Relaxed crystal structures

ThCu4Zn2 (I4/mmm), relaxed in r2SCAN:
{"group": "I4/mmm", "cell": {"a": 6.463, "c": 5.052}, "sites": [["Th", "2a", 0, 0, 0], ["Cu", "8h", 0.3108, 0.3108, 0], ["Zn", "4d", 0, 0.5, 0.25]]}

Ce2Cu2Zn (C2/m), relaxed in r2SCAN:
{"group": "C2/m", "cell": {"a": 8.496, "b": 7.181, "c": 7.174, "beta": 107.76}, "sites": [["Ce", "4i", 0.1602, 0, 0.7448], ["Ce", "4i", 0.2797, 0, 0.2298], ["Cu", "8j", 0.1003, 0.2983, 0.3995], ["Zn", "4g", 0, 0.3035, 0]]}

Ho2Cu2Zn (P4/mbm), relaxed in r2SCAN:
{"group": "P4/mbm", "cell": {"a": 7.215, "c": 3.718}, "sites": [["Ho", "4g", 0.1786, 0.6786, 0], ["Cu", "4h", 0.3791, 0.8791, 0.5], ["Zn", "2b", 0, 0, 0.5]]}
